Relaxed surfaces of IrNi35Te24 (Pm)

Miller indices refer to the conventional cell with roughly a = 15.0 Å, b = 11.3 Å, c = 6.1 Å, beta = 88.5°. A slab's termination, or an adsorbate's site, needn't be the most stable one. Unless it was free, the lattice is the bulk crystal's, which may come from another functional.

A (100) slab (IrNi35Te24, net moment 4.1 μB), relaxed in r2SCAN with the first 30 atoms held:
60
Lattice="6.0949 0 0 0 11.3746 0 0 0 27.5741" pbc="T T F"
Te 1.698 1.888 10.899
Te 1.67 5.687 10.899
Te 1.698 9.487 10.899
Ni 6.092 0 10.975
Ni 4.292 1.907 11.042
Ni 0.068 3.768 11.03
Ir 4.313 5.687 11.02
Ni 0.068 7.606 11.03
Ni 4.292 9.468 11.042
Ni 0.046 1.873 12.848
Ni 0.046 9.502 12.848
Te 4.419 0 12.876
Te 4.405 3.752 12.906
Ni 0.084 5.687 12.868
Te 4.405 7.622 12.906
Te 1.673 1.894 14.725
Te 1.702 5.687 14.727
Te 1.673 9.481 14.725
Ni 6.05 0 14.753
Ni 6.07 3.796 14.755
Ni 6.07 7.579 14.755
Ni 1.81 0 16.561
Ni 6.09 1.891 16.615
Ni 1.819 3.788 16.57
Ni 0.006 5.687 16.612
Ni 1.819 7.587 16.57
Ni 6.09 9.484 16.615
Te 4.4 0 16.687
Te 4.413 3.791 16.688
Te 4.413 7.584 16.688
Te 1.27 5.687 6.9
Te 1.371 1.918 7.022
Te 1.371 9.456 7.022
Ni 6.049 0 7.447
Ni 5.959 3.781 7.423
Ni 5.959 7.594 7.423
Ni 1.727 0 9.139
Te 4.232 0 9.114
Ni 5.91 1.895 9.094
Ni 1.699 3.688 9.07
Te 4.195 3.779 9.132
Ni 6.062 5.687 9.059
Te 4.195 7.596 9.132
Ni 1.699 7.687 9.07
Ni 5.91 9.48 9.094
Ni 4.347 1.894 18.449
Ni 4.352 5.687 18.445
Ni 4.347 9.48 18.449
Ni 0.138 0 18.504
Te 1.846 1.896 18.468
Ni 0.14 3.792 18.504
Te 1.849 5.687 18.467
Ni 0.14 7.583 18.504
Te 1.846 9.479 18.468
Ni 0.042 1.895 20.151
Ni 0.046 5.687 20.151
Ni 0.042 9.479 20.151
Te 4.691 0 20.572
Te 4.694 3.793 20.57
Te 4.694 7.582 20.57

A (100) slab (IrNi35Te24, net moment 3.5 μB), relaxed in r2SCAN with the first 30 atoms held:
60
Lattice="6.0949 0 0 0 11.3746 0 0 0 27.5847" pbc="T T F"
Te 1.518 1.895 10.882
Te 1.518 5.687 10.883
Te 1.518 9.479 10.882
Ni 5.925 0 10.96
Ni 4.106 1.893 11.007
Ni 5.926 3.791 10.959
Ni 4.109 5.687 11.007
Ni 5.926 7.583 10.959
Ni 4.106 9.482 11.007
Te 4.242 0 12.849
Ni 5.955 1.893 12.81
Te 4.244 3.792 12.843
Ni 5.962 5.687 12.819
Te 4.244 7.583 12.843
Ni 5.955 9.481 12.81
Ni 5.885 0 14.716
Te 1.5 1.889 14.681
Ni 5.881 3.784 14.71
Te 1.522 5.687 14.678
Ni 5.881 7.59 14.71
Te 1.5 9.486 14.681
Ni 1.649 0 16.52
Ni 1.644 3.752 16.495
Ni 1.644 7.623 16.495
Ni 5.923 1.89 16.588
Ni 6.004 5.687 16.553
Ni 5.923 9.485 16.588
Te 4.248 0 16.655
Te 4.232 3.769 16.65
Te 4.232 7.606 16.65
Te 1.237 1.896 7.002
Te 1.233 5.687 7
Te 1.237 9.478 7.002
Ni 5.887 0 7.422
Ni 5.885 3.79 7.422
Ni 5.885 7.584 7.422
Ni 1.579 0 9.127
Te 4.081 0 9.103
Ni 5.786 1.895 9.067
Ni 1.578 3.793 9.127
Te 4.081 3.792 9.103
Ni 5.786 5.687 9.066
Ni 1.578 7.582 9.127
Te 4.081 7.583 9.103
Ni 5.786 9.479 9.067
Ni 4.152 1.827 18.368
Te 1.721 5.687 18.373
Ni 4.152 9.548 18.368
Ni 6.085 0 18.481
Te 1.664 1.898 18.474
Ni 0.047 3.807 18.511
Ir 4.282 5.687 18.535
Ni 0.047 7.568 18.511
Te 1.664 9.477 18.474
Ni 5.862 1.929 20.079
Ni 5.862 9.445 20.079
Ni 0.147 5.687 20.241
Te 4.45 0 20.498
Te 4.624 3.908 20.677
Te 4.624 7.467 20.677

A (010) slab (IrNi35Te24, net moment 0.8 μB), relaxed in r2SCAN with the first 20 atoms held:
60
Lattice="6.0949 0 0 -0.3202 15.0837 0 0 0 23.8216" pbc="T T F"
Te 4.405 0.889 10.912
Ni 0.068 2.765 10.928
Te 4.232 4.664 10.929
Ni 1.644 4.819 10.912
Ni 5.881 6.604 10.944
Ni 1.498 12.309 10.948
Te 4.244 8.471 10.952
Ni -0.169 10.355 10.951
Te 4.093 12.191 10.951
Ni 5.75 14.124 10.956
Ni 0.084 0.928 12.847
Ir 4.313 2.775 12.847
Te 1.67 2.896 12.847
Ni -0.091 4.761 12.847
Te 1.522 6.636 12.847
Ni -0.133 8.495 12.847
Ni 4.109 10.306 12.847
Te 1.518 10.431 12.847
Ni 5.781 12.268 12.847
Te 1.382 14.152 12.847
Te 4.229 4.698 6.898
Te 4.058 12.232 6.899
Te 4.578 1.011 7.038
Te 4.385 8.566 7.08
Ni 5.977 3.005 7.352
Ni 5.806 10.55 7.356
Ni 1.775 4.73 7.58
Ni 1.617 12.26 7.565
Ni 5.572 6.54 7.707
Ni 5.441 14.062 7.655
Ni 0.058 0.969 9.049
Ni 4.244 2.701 9.101
Te 1.747 2.802 9.069
Ni 5.904 4.64 9.106
Te 1.567 6.677 9.076
Ni -0.12 8.531 9.088
Ni 4.054 10.266 9.097
Te 1.559 10.356 9.084
Ni 5.747 12.201 9.106
Te 1.409 14.199 9.078
Te 4.29 0.817 14.732
Ni 0.125 2.909 14.722
Te 4.183 4.748 14.737
Ni 5.854 6.583 14.731
Te 4.183 8.429 14.712
Ni -0.149 10.428 14.681
Te 4.042 12.263 14.706
Ni 1.542 12.351 14.715
Ni 5.713 14.097 14.692
Ni 1.701 4.928 14.752
Ni 0.283 0.999 16.102
Ni 0.161 8.572 16.123
Ni 4.195 2.791 16.196
Ni 3.986 10.361 16.231
Ni -0.225 12.076 16.439
Ni -0.065 4.563 16.45
Te 1.179 14.067 16.719
Te 1.697 2.84 16.846
Te 1.342 6.552 16.767
Te 1.543 10.407 16.885
